Relaxed structures: Zn0.4375Cd0.5625Se/Cd0.6875Mg0.3125S0.1875Se0.8125 on Zn0.625Cd0.375Se(001)

Each layer is strained to the substrate's lattice, and an alloy is one quasirandom cell.

Bulk Cd0.6875Mg0.3125S0.1875Se0.8125, strained in its (001) plane (11 Cd, 5 Mg, 3 S and 13 Se atoms), relaxed in r2SCAN+rVV10:
32
Lattice="8.235 0 0 0 8.235 0 0 0 12.5332" pbc="T T T"
Cd 4.062 0.061 0.736
Cd 4.111 4.046 0.676
Mg 0.001 4.112 0.747
Cd 0.054 0.029 0.76
S 2.067 0.006 2.298
Se 6.167 0.004 2.303
Se 2.022 4.106 2.281
Se 6.209 4.107 2.283
Cd 2.049 6.226 3.846
Cd 2.041 2.002 3.86
Cd 6.199 2.054 3.927
Cd 6.197 6.173 3.923
Se 0.021 1.961 5.545
Se 4.101 2.036 5.487
Se 4.098 6.209 5.496
Se 0.03 6.251 5.555
Cd 4.13 4.12 7.071
Cd 8.227 4.097 7.062
Mg 0.058 0.002 7.185
Cd 4.083 0.01 7.169
Se 6.23 0.018 8.706
S 2.013 0.086 8.659
Se 2.063 4.044 8.679
Se 6.174 4.104 8.727
Cd 2.024 6.236 10.112
Mg 2.115 1.999 10.207
Mg 6.178 6.184 10.197
Mg 6.122 2.056 10.264
S 4.099 2.029 11.644
Se 0.022 2.114 11.69
Se 8.195 6.142 11.745
Se 4.129 6.195 11.69

A superlattice of the two layers (32 Cd, 6 Mg, 4 S, 44 Se and 10 Zn atoms), relaxed in r2SCAN:
96
Lattice="8.235 0 0 0 8.235 0 0 0 36.8267" pbc="T T T"
Zn 0.027 0.01 0.716
Cd 4.093 0.013 0.706
Zn 0.031 4.099 0.724
Cd 4.062 4.101 0.79
Se 6.286 8.228 2.127
Se 1.953 0.091 2.227
Se 6.295 4.119 2.168
Se 1.913 4.021 2.298
Zn 1.982 2.027 3.72
Cd 6.227 2.037 3.769
Cd 2.006 6.202 3.772
Cd 6.248 6.193 3.771
Se 3.98 2.053 5.136
Se 0.12 1.929 5.308
Se 4.126 6.17 5.306
Se 0.006 6.285 5.466
Cd 0.032 4.056 6.833
Zn 0.033 0.037 6.87
Cd 4.06 0.052 6.855
Cd 4.049 4.053 6.851
Se 6.282 0.126 8.281
Se 1.93 0.003 8.416
Se 6.174 4.001 8.391
Se 2.026 4.116 8.525
Zn 1.993 2.032 9.816
Zn 6.25 2.032 9.809
Zn 1.983 6.205 9.817
Cd 6.24 6.212 9.807
Se 4.121 2.011 11.037
Se 3.998 6.21 11.17
Se 0.002 2.051 11.274
Se 0.113 6.185 11.397
Zn 0.032 0.039 12.709
Zn 0.029 4.082 12.696
Cd 4.072 4.063 12.661
Cd 4.056 0.046 12.764
Se 6.287 0.007 14.128
Se 6.27 4.113 14.097
Se 1.949 3.992 14.217
Se 1.918 0.129 14.274
Zn 1.984 2.085 15.747
Cd 6.218 2.066 15.749
Cd 2.007 6.158 15.701
Cd 6.239 6.171 15.726
Se 3.992 2.059 17.161
Se 0.102 2.122 17.302
Se 4.115 6.184 17.258
Se 0.012 6.13 17.4
Cd 4.104 4.093 18.842
Cd 0.077 0.035 18.902
Cd 4.029 0.031 18.853
Mg 0.015 4.101 18.893
Se 6.158 0.012 20.398
Se 2.015 4.123 20.438
Se 6.22 4.108 20.41
S 2.07 0.006 20.456
Cd 2.046 2.013 21.996
Cd 6.195 2.049 22.04
Cd 2.037 6.233 22.004
Cd 6.205 6.189 22.03
Se 4.109 2.044 23.605
Se 4.112 6.208 23.61
Se 0.016 1.975 23.66
Se 0.014 6.255 23.689
Cd 4.135 4.125 25.187
Cd 8.229 4.1 25.19
Mg 0.069 0.017 25.276
Cd 4.093 0.012 25.267
S 2.02 0.075 26.74
Se 6.243 0.021 26.783
Se 2.073 4.034 26.79
Se 6.173 4.097 26.84
Cd 2.049 6.237 28.205
Mg 2.128 1.969 28.28
Mg 6.123 2.035 28.341
Mg 6.186 6.197 28.257
S 4.107 2.012 29.718
Se 0.028 2.084 29.73
Se 8.196 6.147 29.792
Se 4.156 6.218 29.769
Cd 0.041 0.018 31.35
Cd 4.127 4.048 31.255
Mg 0.013 4.096 31.269
Cd 4.083 0.066 31.376
Se 2.009 4.108 32.811
Se 6.249 4.114 32.821
S 2.049 0.007 32.887
Se 6.194 0 32.936
Cd 1.995 2.025 34.409
Cd 2.016 6.208 34.395
Cd 6.255 2.099 34.496
Cd 6.255 6.134 34.516
Se 4.097 2.084 35.953
Se 4.093 6.148 35.98
Se 0.037 2.061 36.176
Se 0.064 6.168 36.193
